Relaxed structures: amorphous SiO2/HfO2 with an oxide layer of 50% Lu and 50% Zr

Each slab has the added oxide between SiO2 below and HfO2 above. Learned potentials melted, quenched and relaxed it. DFT then relaxed only its middle, for up to 12 steps.

A slab (Hf24Lu4O110Si24Zr4), relaxed in r2SCAN:
166
Lattice="10.5 0 0 0 10.5 0 0 0 29" pbc="T T F"
O 7.79 6.24 5.302
O 10.41 6.859 5.292
O 4.939 6.402 5.353
O 6.233 4.165 5.527
O 9.533 4.225 5.632
O 2.525 7.428 5.677
O 0.733 9.463 5.663
O 2.498 0.951 5.842
O 10.414 1.648 5.948
O 7.831 2.153 5.924
Si 6.339 5.727 5.857
Si 9.263 5.832 5.884
Si 0.988 7.881 6.012
O 5.089 1.95 6.086
Si 1.001 0.464 6.29
Si 6.422 2.822 6.394
Si 9.294 2.764 6.358
Si 3.802 6.824 6.469
Si 3.625 1.691 6.753
O 2.949 3.075 7.24
O 4.55 7.909 7.434
O 3.467 5.588 7.502
O 6.349 5.993 7.464
O 9.305 6.053 7.509
O 0.857 7.606 7.615
O 0.977 0.293 7.895
O 1.061 4.887 7.851
O 7.126 8.416 7.938
O 3.947 0.714 7.987
O 9.174 3.035 7.981
O 6.599 3.22 7.981
Si 2.572 4.368 8.114
Si 0.24 6.236 8.244
Si 5.906 7.375 8.169
O 9.079 9.995 8.627
O 6.504 0.295 8.732
Si 7.905 3.385 8.958
Si 7.565 9.588 8.957
Si 4.988 0.603 9.213
Si 0.039 10.335 9.164
O 3.059 4.336 9.644
O 5.676 7.119 9.733
O 8.213 4.737 9.795
O 0.447 6.498 9.834
O 0.469 9.032 9.976
O 5.05 1.952 10.122
O 4.483 9.861 10.131
O 7.624 2.346 10.21
O 10.334 0.952 10.312
O 7.344 9.031 10.492
O 1.396 2.84 10.733
Si 0.997 7.742 10.753
O 2.611 8.152 10.941
Si 6.535 7.697 10.973
O 2.228 0.345 11.064
Si 6.249 2.514 11.063
Si 2.51 3.937 11.121
Si 3.272 9.623 11.16
Si 1.024 1.412 11.294
Si 7.748 5.011 11.338
O 6.267 4.17 11.449
O 7.627 6.609 11.432
O 1.724 5.136 11.848
O 3.619 3.35 12.112
O 5.532 7.813 12.216
O 0.527 7.503 12.28
O 6.179 1.884 12.538
O 8.601 4.596 12.629
O 3.907 9.811 12.677
O 0.652 1.564 12.865
Lu 5.024 3.972 13.451
Zr 1.462 6.196 13.455
O 3.606 5.816 13.662
Zr 5.108 7.14 13.998
O 1.576 9.918 13.952
Si 3.141 9.728 14.103
Lu 5.889 0.617 14.182
Si 0.587 0.679 14.216
O 6.397 5.618 14.18
O 0.155 5.005 14.51
O 9.626 0.229 14.606
Zr 8.45 5.199 14.568
O 6.1 8.952 14.668
O 3.467 8.286 14.752
O 3.832 0.432 14.944
O 5.209 2.586 15.11
O 1.07 7.488 15.229
O 7.928 3.455 15.342
O 8.538 7.319 15.328
O 1.175 1.459 15.598
O 7.25 0.721 15.905
Hf 7.332 8.805 16.197
Lu 0.658 4.077 16.415
O 4.04 6.129 16.354
Hf 6.559 2.666 16.546
Lu 9.377 0.886 16.582
Hf 2.609 7.532 16.559
Hf 3.048 1.18 16.737
Hf 10.162 7.192 16.702
O 9.168 5.34 16.771
O 9.163 9.227 17.104
O 2.995 9.658 17.076
O 1.337 5.905 17.159
O 2.496 3.153 17.304
O 9.802 2.831 17.438
O 6.223 4.482 17.407
O 6.667 7.35 17.382
O 4.841 1.632 17.719
O 6.099 9.704 17.774
O 1.068 8.304 17.879
Zr 4.577 5.45 18.145
Hf 7.795 5.653 18.296
O 7.35 1.944 18.49
O 3.824 7.522 18.592
O 9.106 7.149 18.677
O 9.575 0.649 18.844
O 2.386 0.945 18.766
Hf 2.471 9.337 19.027
Hf 5.963 0.667 19.061
Hf 5.759 8.157 19.173
Hf 9.458 9.121 19.191
Hf 9.272 2.595 19.314
Hf 2.37 2.901 19.316
O 6.036 6.189 19.364
O 3.876 4.202 19.622
O 0.615 3.637 19.713
O 8.096 4.274 19.693
O 7.489 9.486 19.829
O 4.432 9.758 19.819
O 0.735 9.536 19.966
O 2.443 2.887 21.47
O 5.941 2.886 21.47
O 9.442 2.886 21.471
O 2.44 8.136 21.472
O 5.942 8.136 21.474
O 9.442 8.136 21.474
O 2.443 0.162 21.666
O 5.944 0.161 21.666
O 9.441 0.16 21.671
O 2.445 5.412 21.663
O 5.941 5.411 21.667
O 9.443 5.41 21.67
Hf 0.694 4.298 21.954
Hf 4.193 4.297 21.955
Hf 7.691 4.298 21.955
Hf 0.692 9.547 21.958
Hf 4.192 9.548 21.955
Hf 7.692 9.547 21.96
Hf 2.444 1.634 23.053
Hf 5.943 1.632 23.054
Hf 9.442 1.632 23.055
Hf 2.444 6.881 23.054
Hf 5.942 6.882 23.056
Hf 9.443 6.882 23.056
O 0.693 2.924 23.424
O 4.192 2.925 23.427
O 7.688 2.924 23.426
O 0.692 8.172 23.428
O 4.189 8.175 23.425
O 7.692 8.175 23.431
O 0.693 0.485 23.481
O 4.194 0.485 23.48
O 7.691 0.485 23.485
O 0.696 5.732 23.479
O 4.193 5.734 23.483
O 7.691 5.735 23.48

A slab (Hf24Lu4O110Si24Zr4), relaxed in r2SCAN:
166
Lattice="10.5 0 0 0 10.5 0 0 0 29" pbc="T T F"
O 8.519 3.264 5.242
O 7.074 5.351 5.171
O 4.987 6.878 5.331
O 9.658 9.838 5.363
O 0.181 1.954 5.511
O 0.359 4.674 5.523
O 10.15 7.222 5.534
O 5.812 2.971 5.609
O 3.707 4.437 5.646
O 2.232 6.563 5.601
O 7.643 7.976 5.612
Si 7.146 3.866 5.84
Si 6.57 6.749 5.822
Si 9.993 3.36 5.934
Si 3.713 6.039 5.994
Si 9.18 8.419 6.038
Si 0.732 6.16 6.103
Si 0.029 0.477 6.162
O 3.584 1.677 6.254
Si 4.358 3.107 6.343
O 1.559 10.446 6.371
Si 2.772 0.63 7.213
O 6.54 6.491 7.41
O 9.819 3.483 7.545
O 7.267 3.893 7.464
O 9.779 0.637 7.607
O 3.912 6.239 7.598
O 0.684 6.24 7.733
O 9.44 8.628 7.658
O 3.672 9.899 7.814
O 4.418 3.445 7.913
O 2.139 1.494 8.441
Si 8.556 4.02 8.419
Si 5.299 6.483 8.422
O 8.817 5.601 8.742
Si 9.726 9.904 8.683
O 5.182 7.996 9.046
Si 10.366 6.057 9.15
Si 4.157 9.227 9.187
Si 4.463 3.801 9.468
O 0.63 9.809 9.477
O 5.199 5.281 9.551
O 8.53 9.878 9.73
Si 2.018 2.186 9.911
O 8.53 3.304 9.858
O 0.441 2.425 10.013
O 2.915 3.583 9.957
O 0.331 7.357 10.021
O 2.871 8.7 10.078
O 5.324 2.656 10.218
O 4.738 10.417 10.153
O 0.164 4.909 10.278
Si 1.218 8.639 10.436
Si 9.95 3.494 10.65
O 7.017 0.924 11.018
Si 5.467 1.242 10.982
O 2.352 1.325 11.236
Si 8.201 10.364 11.242
O 9.491 0.658 11.826
O 1.373 8.948 12.007
Zr 3.38 9.986 12.041
O 9.734 3.244 12.23
O 7.8 9.116 12.162
O 4.693 1.108 12.363
O 4.568 8.771 12.929
Si 9.335 1.816 12.974
Lu 2.231 2.181 13.43
O 7.918 1.676 13.647
O 3.536 3.863 13.558
O 7.613 6.993 13.675
Si 8.008 8.581 13.702
O 2.6 0.106 13.775
O 6.152 4.681 13.886
O 0.075 1.648 14.043
O 9.517 8.792 14.168
Si 4.867 3.871 14.439
Lu 1.082 9.134 14.351
Si 6.796 5.99 14.642
O 6.85 9.359 14.634
O 5.213 2.333 14.87
O 2.789 7.882 14.883
Hf 4.833 8.863 14.888
O 5.424 6.837 15.045
Lu 7.024 1.104 15.428
O 2.098 2.182 15.632
O 7.75 5.478 15.843
O 4.456 4.431 15.995
Zr 3.461 6.39 16.041
O 4.854 0.09 16.121
O 8.471 2.73 16.138
Zr 10.268 1.586 16.165
O 8.794 0.201 16.287
O 1.717 5.472 16.311
O 1.016 10.17 16.286
Zr 3.858 1.99 16.427
O 4.419 8.158 16.876
Hf 8.464 4.319 17.321
O 10.493 3.265 17.537
O 5.754 2.525 17.67
O 3.196 0.71 18.033
O 3.086 3.276 18.029
O 9.97 5.639 18.049
Hf 1.383 4.674 18.067
O 3.46 5.849 18.107
O 6.584 0.036 18.228
O 10.309 0.871 18.223
O 6.697 5.244 18.226
Hf 4.721 9.686 18.175
Lu 8.629 9.871 18.243
Hf 1.388 10.014 18.24
Hf 4.926 4.287 18.386
O 0.029 8.678 18.775
O 8.126 7.897 18.907
O 2.819 8.77 18.889
O 8.235 3.015 19.092
Hf 6.523 1.675 19.5
Hf 9.94 6.934 19.548
O 5.214 8.116 19.459
Hf 6.718 6.722 19.63
Hf 3.043 1.982 19.722
Hf 10.023 2.188 19.663
Hf 3.387 7.083 19.689
O 1.301 3.202 19.833
O 1.424 6.083 19.84
O 4.887 3.035 19.968
O 4.799 0.477 20.065
O 1.49 0.564 20.106
O 8.412 0.633 20.093
O 4.897 5.659 20.14
O 8.42 5.74 20.233
O 3.141 1.697 21.757
O 6.646 1.694 21.757
O 10.143 1.697 21.76
O 3.14 6.948 21.759
O 6.645 6.944 21.754
O 10.146 6.945 21.754
O 6.644 4.417 21.947
O 3.144 4.418 21.954
O 10.145 4.417 21.956
O 3.143 9.67 21.956
O 6.645 9.666 21.95
O 10.143 9.668 21.951
Hf 1.392 0.284 22.243
Hf 4.895 0.282 22.239
Hf 8.394 0.284 22.241
Hf 1.395 5.534 22.243
Hf 4.894 5.532 22.238
Hf 8.395 5.532 22.237
Hf 3.144 2.946 23.343
Hf 6.644 2.946 23.34
Hf 10.143 2.946 23.347
Hf 3.143 8.196 23.344
Hf 6.644 8.194 23.34
Hf 10.143 8.195 23.34
O 4.893 1.649 23.712
O 1.393 1.651 23.718
O 8.394 1.651 23.716
O 1.392 6.901 23.717
O 4.896 6.899 23.713
O 8.395 6.9 23.71
O 1.394 4.094 23.77
O 4.895 4.091 23.765
O 8.39 4.094 23.767
O 1.391 9.344 23.768
O 4.895 9.341 23.767
O 8.393 9.342 23.767

A slab (Hf24Lu4O110Si24Zr4), relaxed in r2SCAN:
166
Lattice="10.5 0 0 0 10.5 0 0 0 29" pbc="T T F"
O 1.726 0.815 5.34
O 8.563 4.352 5.394
O 4.494 1.259 5.539
O 8.873 7.211 5.473
O 9.904 9.843 5.461
O 7.326 1.817 5.664
O 9.898 2.016 5.698
O 2.766 3.223 5.721
O 5.592 3.574 5.945
Si 0.227 0.651 6.002
Si 2.967 1.622 6.032
Si 8.208 5.837 6.05
O 6.58 5.995 6.002
Si 8.563 2.838 6.079
Si 5.797 2.002 6.207
O 1.761 5.754 6.226
Si 9.53 8.482 6.289
Si 2.728 4.519 6.675
Si 5.654 4.928 6.811
O 0.451 7.987 6.843
O 4.114 5.325 6.936
Si 1.43 6.865 7.377
O 8.553 8.902 7.502
O 0.432 0.506 7.618
O 2.876 1.287 7.627
O 8.64 5.703 7.621
O 8.455 3.114 7.693
O 5.712 1.647 7.778
O 4.404 9.633 7.943
O 2.737 7.598 8.007
O 2.188 3.916 8.09
O 6.353 4.644 8.257
Si 7.969 4.474 8.467
Si 5.338 0.295 8.608
Si 1.719 0.686 8.602
O 0.811 6.047 8.629
Si 3.358 8.785 8.837
O 6.681 10.021 8.92
Si 8.082 9.222 9
Si 1.763 4.904 9.333
O 2.141 9.78 9.258
O 1.617 1.609 9.947
O 4.666 0.675 10.027
O 8.455 4.436 9.951
O 3.172 5.463 9.951
O 8.005 7.929 9.987
O 8.918 10.287 9.978
O 3.957 8.063 10.146
O 0.902 4.102 10.424
O 9.686 2.12 10.588
O 7.079 1.651 10.697
Si 0.667 2.592 10.919
Si 3.266 6.779 10.907
Si 8.558 1.048 10.979
Si 5.653 1.169 11.328
O 1.78 6.961 11.426
Si 8.091 4.831 11.454
O 6.488 5.168 11.478
Si 8.202 7.683 11.595
O 8.869 6.221 11.791
O 4.663 2.278 11.889
Lu 2.943 1.071 11.976
O 4.311 6.674 12.175
O 5.819 10.324 12.209
O 6.726 7.64 12.347
O 1.239 2.287 12.391
O 9.242 8.665 12.36
O 8.547 3.718 12.464
Si 5.848 6.236 12.501
O 2.651 9.434 12.487
O 8.61 0.896 12.636
Lu 0.932 8.2 12.79
Lu 4.498 9.156 13.406
O 4.009 0.68 13.879
O 5.844 5.764 14.003
Hf 8.299 2.625 14.082
Zr 8.931 9.887 14.149
O 0.38 9.874 14.17
O 6.465 2.853 14.486
O 1.296 7.461 14.857
O 3.585 3.155 15.062
O 9.577 3.764 15.135
Si 3.738 1.546 15.184
O 8.303 8.434 15.254
O 8.751 1.02 15.367
Zr 5.511 4.389 15.4
O 2.144 1.031 15.526
Lu 1.149 2.985 15.522
O 3.61 8.792 15.483
Zr 1.597 9.532 15.791
O 1.672 4.909 16.096
Si 1.106 6.421 16.092
O 4.173 5.851 16.202
O 7.151 4.894 16.32
O 4.622 1.143 16.452
O 10.047 6.42 16.519
O 10.291 9.694 16.968
Zr 8.932 4.542 17.075
Hf 4.371 7.748 17.108
O 10.395 2.616 17.219
O 6.316 7.645 17.241
Hf 8.539 8.07 17.208
O 1.933 6.962 17.428
Hf 8.938 1.053 17.539
O 7.83 2.742 17.644
O 2.451 2.809 17.697
Hf 3.343 4.781 17.744
O 2.187 9.915 17.69
O 7.703 9.932 17.671
O 5.04 3.744 17.802
Hf 3.545 0.885 18.126
O 8.259 6.279 18.131
O 4.595 9.469 18.302
O 4.45 6.362 18.69
O 10.262 4.637 18.84
O 9.998 8.095 18.933
Hf 0.885 2.843 19.04
O 10.195 1.008 19.12
Hf 6.372 2.838 19.071
Hf 6.459 6.407 19.063
Hf 0.762 9.719 19.113
Hf 0.711 6.505 19.193
Hf 6.311 9.989 19.171
O 5.058 1.266 19.308
O 2.196 4.752 19.504
O 7.524 1.14 19.6
O 2.158 1.139 19.654
O 7.132 4.593 19.672
O 1.95 8.113 19.72
O 7.172 8.193 19.683
O 0.919 2.898 21.265
O 6.168 2.898 21.271
O 0.917 6.399 21.266
O 6.166 6.4 21.271
O 0.916 9.897 21.266
O 6.165 9.899 21.272
O 3.447 2.899 21.465
O 8.696 2.899 21.468
O 3.445 6.398 21.465
O 8.694 6.402 21.469
O 3.444 9.899 21.466
O 8.693 9.9 21.469
Hf 2.333 1.149 21.749
Hf 2.334 4.647 21.75
Hf 2.332 8.148 21.75
Hf 7.582 1.15 21.757
Hf 7.584 4.649 21.755
Hf 7.58 8.15 21.758
Hf 4.919 2.897 22.855
Hf 10.171 2.898 22.853
Hf 4.917 6.397 22.855
Hf 10.17 6.399 22.853
Hf 4.916 9.898 22.856
Hf 10.169 9.898 22.853
O 0.965 1.149 23.221
O 6.213 1.148 23.228
O 0.965 4.646 23.221
O 6.214 4.648 23.226
O 0.965 8.149 23.224
O 6.213 8.148 23.23
O 3.772 1.149 23.278
O 9.024 1.15 23.282
O 3.773 4.649 23.279
O 9.026 4.651 23.281
O 3.772 8.148 23.277
O 9.025 8.151 23.282

A slab (Hf24Lu4O110Si24Zr4), relaxed in r2SCAN:
166
Lattice="10.5 0 0 0 10.5 0 0 0 29" pbc="T T F"
O 9.453 1.031 5.179
O 2.692 1.472 5.191
O 0.976 9.902 5.171
O 3.265 4.152 5.413
O 4.354 6.725 5.437
O 9.105 8.671 5.377
O 3.424 9.337 5.364
O 8.498 3.562 5.56
Si 9.963 10.041 5.69
O 0.69 3.065 5.809
O 5.934 4.643 5.848
Si 2.359 10.477 5.786
Si 2.338 2.895 5.941
O 8.193 6.123 5.904
Si 9.647 2.476 5.973
Si 4.397 5.188 6.052
Si 4.208 8.184 6.184
Si 7.524 4.675 6.288
Si 8.807 7.499 6.51
O 5.645 8.907 6.462
O 9.979 10.101 7.312
O 2.252 0.192 7.418
O 10.143 7.243 7.374
O 9.347 2.107 7.537
O 2.799 2.696 7.498
O 3.351 7.867 7.537
O 3.961 5.355 7.62
O 7.769 8.031 7.617
Si 6.704 9.219 7.647
O 7.481 0.161 7.664
O 7.533 4.379 7.875
Si 9.003 0.622 8.094
Si 2.952 1.328 8.362
Si 3.072 6.487 8.372
O 1.5 6.109 8.505
O 4.458 0.77 8.626
Si 0.147 6.862 8.884
Si 6.78 3.577 9.164
O 6.129 9.517 9.193
O 6.6 1.936 9.421
O 5.305 4.197 9.353
Si 5.65 0.552 9.628
O 9.616 5.822 9.554
O 9.253 0.755 9.713
O 3.76 6.476 9.824
O 2.418 1.309 9.878
O 0.601 8.01 9.97
O 9.998 3.288 10.313
Si 4.879 5.413 10.343
O 7.643 4.154 10.401
Si 9.196 4.654 10.6
O 6.173 6.295 10.728
O 4.794 0.435 11.025
Si 9.581 1.823 10.951
Si 3.148 0.523 11.142
O 2.421 9.558 11.274
Si 1.339 8.343 11.409
O 4.238 4.694 11.644
O 0.445 1.41 11.727
O 8.443 1.948 12.084
O 9.075 5.295 12.078
O 1.986 7.069 12.165
O 2.897 1.512 12.402
Zr 7.164 6.073 12.391
O 0.081 8.875 12.367
Si 1.477 2.271 12.648
O 1.414 3.904 12.595
O 8.086 7.832 12.784
Zr 3.201 5.64 12.987
O 5.144 6.637 13.247
Si 9.271 8.77 13.222
Lu 7.492 2.574 13.849
O 6.924 4.736 13.865
O 6.19 1.026 14.159
O 1.066 1.996 14.211
O 5.185 9.01 14.295
O 3.099 4.411 14.544
Lu 0.443 4.135 14.631
O 9.073 9.492 14.574
Si 5.047 7.451 14.666
Si 5.35 10.484 15.023
O 8.932 3.728 15.151
O 3.579 6.964 15.165
O 3.859 0.504 15.412
O 1.007 5.939 15.721
O 6.237 6.956 15.717
Zr 2.105 1.292 15.868
Hf 7.517 5.039 15.857
Lu 7.995 8.546 16.208
O 0.808 0.007 16.343
O 6.354 3.442 16.288
Zr 2.85 5.371 16.256
O 8.818 6.546 16.317
O 6.232 10.055 16.343
O 1.518 3.318 16.385
Lu 0.146 6.78 17.635
O 4.337 5.397 17.741
O 9.538 8.831 17.74
O 4.709 1.483 18.027
O 2.063 1.45 18.052
O 1.812 5.185 18.141
O 7.002 5.18 18.055
O 4.497 8.499 18.076
O 7.197 1.386 18.158
Hf 6.01 3.057 18.191
O 7.038 8.429 18.182
O 1.624 8.455 18.19
Hf 0.8 3.284 18.288
Hf 0.573 10.217 18.337
O 9.722 4.492 18.367
Hf 5.662 6.848 18.432
Hf 5.754 10.217 18.371
O 10.028 1.741 18.565
O 9.55 6.809 19.545
Hf 3.35 1.534 19.622
O 4.427 3.408 19.599
Hf 8.334 5.173 19.623
Hf 3.061 8.492 19.618
Hf 8.491 8.503 19.626
Hf 8.44 1.328 19.686
Hf 3.186 5.149 19.656
O 9.631 10.15 19.899
O 4.344 10.272 19.862
O 7.395 3.256 19.973
O 4.418 6.763 19.955
O 1.837 3.283 20.052
O 7.045 6.775 20.108
O 7.074 10.22 20.078
O 1.849 10.3 20.063
O 1.935 6.768 20.198
O 3.031 1.524 21.762
O 8.282 1.523 21.763
O 3.031 5.017 21.759
O 8.281 5.02 21.764
O 3.03 8.523 21.757
O 8.279 8.521 21.762
O 0.503 1.526 21.958
O 5.753 1.519 21.951
O 0.502 5.022 21.955
O 5.753 5.016 21.956
O 0.502 8.523 21.957
O 5.752 8.517 21.954
Hf 1.621 3.274 22.246
Hf 6.871 3.268 22.244
Hf 1.616 6.771 22.241
Hf 6.867 6.767 22.245
Hf 1.618 10.274 22.244
Hf 6.869 10.269 22.244
Hf 4.285 1.517 23.345
Hf 9.534 1.523 23.349
Hf 4.282 5.015 23.345
Hf 9.534 5.02 23.348
Hf 4.28 8.517 23.342
Hf 9.53 8.521 23.347
O 2.99 3.272 23.721
O 8.239 3.271 23.721
O 2.986 6.772 23.712
O 8.236 6.774 23.72
O 2.987 10.269 23.716
O 8.237 10.271 23.719
O 0.182 3.274 23.774
O 5.432 3.264 23.77
O 0.178 6.77 23.77
O 5.427 6.766 23.769
O 0.179 10.273 23.769
O 5.429 10.268 23.766

A slab (Hf24Lu4O110Si24Zr4), relaxed in r2SCAN:
166
Lattice="10.5 0 0 0 10.5 0 0 0 29" pbc="T T F"
O 9.097 1.572 5.214
O 8.231 4.339 5.303
O 7.171 6.848 5.304
O 8.261 9.441 5.36
O 0.413 10.182 5.604
Si 9.341 0.075 5.865
Si 8.939 3.014 6.006
O 5.529 4.785 5.975
Si 7.1 5.345 5.985
Si 7.196 8.347 5.992
O 5.653 8.899 6.01
O 3.192 10.084 5.955
O 5.599 0.946 6.189
O 2.897 3.779 6.427
O 10.487 3.394 6.517
Si 4.717 10.113 6.575
Si 1.708 10.411 6.587
O 1.726 1.472 7.026
O 7.702 2.66 7.03
Si 4.393 4.19 7.033
Si 1.526 3.075 7.091
Si 6.295 1.896 7.327
O 9.164 0.213 7.483
O 7.541 5.536 7.544
O 7.702 8.119 7.522
O 5.116 2.912 7.729
O 1.435 9.415 7.843
O 4.487 10.1 8.184
O 4.138 5.215 8.266
O 6.744 0.899 8.518
Si 7.386 6.855 8.488
O 1.603 3.578 8.624
Si 8.28 0.438 8.803
O 5.848 6.997 8.987
Si 4.828 5.88 9.536
Si 1.474 9.185 9.462
O 9.201 1.54 9.573
O 8.479 6.724 9.666
O 1.2 7.6 9.806
O 8.136 9.675 9.831
Si 4.354 10.079 9.804
O 9.82 4.469 9.95
Si 0.855 3.907 10.016
O 2.967 9.297 10.047
O 0.533 10.289 10.242
O 5.681 4.715 10.27
O 3.706 6.611 10.403
O 5.611 9.283 10.383
O 4.115 0.917 10.734
Si 10.342 1.208 10.687
O 0.868 2.472 10.787
O 1.691 5.074 10.778
Si 9.116 5.702 10.76
Si 2.137 6.672 10.802
Si 7.058 9.473 11.055
O 7.388 2.889 11.276
Si 6.583 4.264 11.519
O 7.789 5.346 11.723
O 7.057 0.404 11.864
O 10.08 6.27 11.895
O 9.503 1.294 12.102
O 7.348 8.421 12.199
Si 3.698 0.695 12.328
Si 7.917 1.724 12.276
O 2.032 7.185 12.325
O 2.126 0.317 12.623
O 5.614 4.193 12.789
O 4.655 10.152 13.045
O 3.789 2.215 13.099
O 2.989 4.702 13.299
Lu 8.513 7.095 13.389
Si 4.233 3.764 13.499
Hf 1.143 5.572 13.517
O 7.428 1.947 13.779
Lu 1.672 8.735 13.836
O 10.127 8.291 14.024
Lu 6.496 10.441 14.102
O 0.679 3.547 14.169
Lu 1.719 1.692 14.289
O 9.851 5.595 14.423
O 1.525 6.869 14.975
O 4.664 3.811 15.104
O 8.189 9.883 15.14
O 2.739 10.042 15.174
O 7.653 4.447 15.303
O 7.982 7.058 15.433
O 5.521 1.204 15.556
Hf 9.717 3.812 15.621
O 0.401 1.26 15.82
Zr 6.692 2.848 15.959
Hf 10.061 7.272 15.958
O 2.855 2.219 16.11
O 8.546 2.148 16.226
Si 3.624 3.661 16.408
Zr 4.05 0.098 16.485
Hf 9.262 0.192 16.464
O 2.622 4.855 16.632
O 0.203 9.133 16.606
O 9.591 5.417 16.881
O 5.488 9.372 16.896
Hf 7.584 5.82 17.066
O 0.367 3.486 17.324
O 4.625 3.317 17.621
Hf 1.361 1.776 17.676
O 7.043 3.867 17.667
O 8.559 7.609 17.738
O 5.942 6.842 17.911
O 2.67 0.194 17.973
O 0.629 7.014 17.971
O 7.93 10.473 18.019
Hf 1.367 5.061 18.316
Hf 6.82 8.735 18.282
Zr 1.439 8.984 18.318
O 0.049 0.492 18.482
O 3.129 8.023 18.521
O 2.262 2.987 18.991
O 3.149 5.394 19.286
O 8.218 5.486 19.273
Hf 4.539 6.96 19.399
Hf 9.493 7.034 19.54
Hf 4.126 3.606 19.627
Hf 7.47 3.577 19.608
Zr 8.995 0.085 19.802
O 8.711 2.075 19.839
O 5.755 2.362 19.941
O 5.587 8.659 19.882
O 8.247 8.727 19.919
O 5.562 5.13 20.018
O 0.333 5.471 20.005
O 0.293 8.847 19.971
O 1.976 0.136 21.634
O 7.228 0.144 21.64
O 1.978 3.64 21.635
O 7.228 3.634 21.64
O 1.977 7.138 21.639
O 7.227 7.138 21.639
O 4.7 0.139 21.829
O 9.948 0.138 21.829
O 4.7 3.637 21.833
O 9.95 3.639 21.831
O 4.701 7.138 21.834
O 9.948 7.139 21.833
Hf 0.564 1.889 22.115
Hf 5.817 1.888 22.126
Hf 0.565 5.389 22.121
Hf 5.814 5.387 22.123
Hf 0.565 8.889 22.119
Hf 5.814 8.89 22.121
Hf 3.228 0.137 23.219
Hf 8.48 0.138 23.224
Hf 3.228 3.636 23.221
Hf 8.48 3.637 23.224
Hf 3.229 7.137 23.223
Hf 8.479 7.138 23.223
O 1.934 1.889 23.589
O 4.375 1.886 23.648
O 7.185 1.891 23.603
O 9.628 1.887 23.644
O 1.934 5.388 23.596
O 4.376 5.386 23.647
O 7.185 5.389 23.596
O 9.626 5.388 23.647
O 1.934 8.892 23.594
O 4.375 8.887 23.645
O 7.184 8.892 23.594
O 9.626 8.888 23.647
